Relaxed structures from a DFT study of a free-standing (011) film of 8 cation layers cut from monoclinic (P21/c) Hf0.5Zr0.5O2; Hf and Zr in alternate planes, with 3 × (O replaced by NH) on each face per 38 Å² cell

They can include metastable forms, forms that only their symmetry keeps from distorting, and reference structures, such as a clean host or a free molecule. Many lattices were held, and may come from another functional. Learned potentials proposed many of the starting structures, and made any amorphous part.

A film (6 H, 8 Hf, 6 N, 26 O and 8 Zr atoms), relaxed in r2SCAN+rVV10:
54
Lattice="5.1073 0 0 0.8419 7.3607 0 0 0 29.3" pbc="T T F"
H 4.25 6.639 7.016
H 4.12 0.728 7.215
H 5.031 2.899 7.285
N 3.386 0.125 7.571
N 0.757 2.787 7.859
O 1.594 6.453 8.21
Zr 2.074 4.413 8.477
Hf 1.727 0.996 8.565
O 4.004 4.909 8.938
O 3.005 2.53 9.025
Zr 5.131 6.496 9.706
O 0.171 1.094 10.015
Hf 4.678 3.128 10.062
N 1.112 4.626 10.177
O 2.525 0.099 10.281
O 3.497 3.727 11.597
O 5.721 6.558 11.808
Zr 1.352 0.664 11.908
O 0.7 2.702 11.954
Hf 1.752 4.664 12.212
O 3.095 1.224 12.83
O 2.939 6.219 12.795
Zr 4.24 2.807 13.439
O 5.3 4.764 13.698
Hf 4.666 6.795 13.744
O 0.283 0.915 13.866
O 2.495 3.727 14.001
O 2.648 0.022 15.302
O 4.883 2.841 15.492
Zr 1.345 4.327 15.589
O 5.818 6.382 15.63
Hf 0.925 0.957 15.895
O 2.098 2.511 16.486
O 3.086 4.874 16.541
Zr 4.255 6.459 17.117
O 4.47 1.09 17.371
Hf 3.812 3.096 17.432
O 5.398 4.541 17.554
O 1.654 0.036 17.707
O 2.611 3.622 19.042
N 4.897 6.494 19.154
Zr 0.483 0.632 19.264
O 4.983 2.687 19.335
Hf 0.866 4.618 19.631
O 2.144 1.201 20.356
O 2.026 6.163 20.357
Zr 3.429 2.763 20.791
Hf 3.921 6.702 20.84
O 4.407 4.7 21.124
N 4.384 0.925 21.5
N 1.723 3.663 21.733
H 0.129 0.843 22.052
H 1.019 3.038 22.112
H 1.683 4.513 22.284

A film (6 H, 8 Hf, 6 N, 26 O and 8 Zr atoms), relaxed in r2SCAN+rVV10:
54
Lattice="5.1073 0 0 0.8419 7.3607 0 0 0 29.4" pbc="T T F"
H 4.071 6.805 6.994
H 3.992 0.889 7.27
H 1.074 6.609 7.263
N 3.274 0.252 7.601
O 0.702 2.807 8.214
N 1.511 6.448 8.171
Zr 2.05 4.362 8.611
Hf 1.685 1.048 8.736
O 3.047 2.522 9.11
O 3.938 4.933 9.132
Zr 5.085 6.509 9.823
O 5.218 1.095 10.171
Hf 4.661 3.155 10.177
N 1.107 4.67 10.296
O 2.455 0.109 10.386
O 3.463 3.729 11.723
O 5.675 6.561 11.939
Zr 1.298 0.673 12.046
O 0.675 2.721 12.076
Hf 1.719 4.675 12.339
O 3.056 1.231 12.947
O 2.901 6.23 12.918
Zr 4.199 2.82 13.558
O 5.263 4.773 13.826
Hf 4.626 6.804 13.867
O 0.243 0.928 13.987
O 2.461 3.74 14.129
O 2.608 0.036 15.426
O 4.845 2.85 15.616
Zr 1.305 4.338 15.715
O 5.779 6.395 15.754
Hf 0.886 0.97 16.021
O 2.059 2.523 16.612
O 3.048 4.886 16.665
Zr 4.215 6.471 17.242
O 4.431 1.102 17.497
Hf 3.774 3.109 17.556
O 5.36 4.554 17.678
O 1.615 0.05 17.832
O 2.574 3.636 19.166
N 4.859 6.506 19.278
Zr 0.445 0.646 19.39
O 4.945 2.701 19.459
Hf 0.828 4.632 19.755
O 2.107 1.215 20.481
O 1.989 6.177 20.48
Zr 3.392 2.777 20.915
Hf 3.884 6.715 20.964
O 4.369 4.714 21.249
N 4.349 0.938 21.622
N 1.686 3.677 21.856
H 5.201 0.857 22.173
H 0.98 3.052 22.233
H 1.645 4.527 22.406

A film (6 H, 8 Hf, 6 N, 26 O and 8 Zr atoms), relaxed in r2SCAN+rVV10:
54
Lattice="5.1073 0 0 0.8419 7.3607 0 0 0 29.4" pbc="T T F"
H 4.301 6.624 7.013
H 4.172 0.713 7.212
H 5.082 2.883 7.284
N 3.438 0.11 7.568
N 0.808 2.773 7.859
O 1.646 6.438 8.208
Zr 2.126 4.399 8.475
Hf 1.78 0.981 8.563
O 4.055 4.896 8.939
O 3.058 2.516 9.019
Zr 5.183 6.481 9.705
O 0.223 1.079 10.014
Hf 4.73 3.112 10.059
N 1.164 4.61 10.176
O 2.578 0.087 10.28
O 3.547 3.707 11.595
O 5.772 6.544 11.807
Zr 1.404 0.649 11.907
O 0.752 2.686 11.953
Hf 1.804 4.648 12.211
O 3.145 1.209 12.832
O 2.993 6.203 12.789
Zr 4.292 2.791 13.437
O 5.352 4.746 13.697
Hf 4.719 6.78 13.742
O 0.333 0.901 13.866
O 2.551 3.716 14.001
O 3.533 7.358 15.298
O 4.935 2.822 15.495
Zr 1.397 4.312 15.59
O 0.759 6.366 15.628
Hf 0.977 0.939 15.902
O 2.154 2.495 16.48
O 3.133 4.856 16.549
Zr 4.298 6.439 17.114
O 4.508 1.06 17.374
Hf 3.879 3.077 17.419
O 5.457 4.527 17.547
O 1.706 0.037 17.711
O 2.678 3.582 19.053
N 4.912 6.434 19.158
Zr 0.508 0.59 19.279
O 5.048 2.675 19.306
Hf 0.917 4.59 19.643
O 2.104 6.126 20.271
O 2.087 1.192 20.432
Zr 3.47 2.687 20.735
Hf 3.95 6.731 20.827
O 4.443 0.906 21.257
N 4.49 4.703 21.295
N 1.838 3.56 21.796
H 1.145 2.913 22.161
H 4.898 4.519 22.21
H 1.883 4.38 22.387
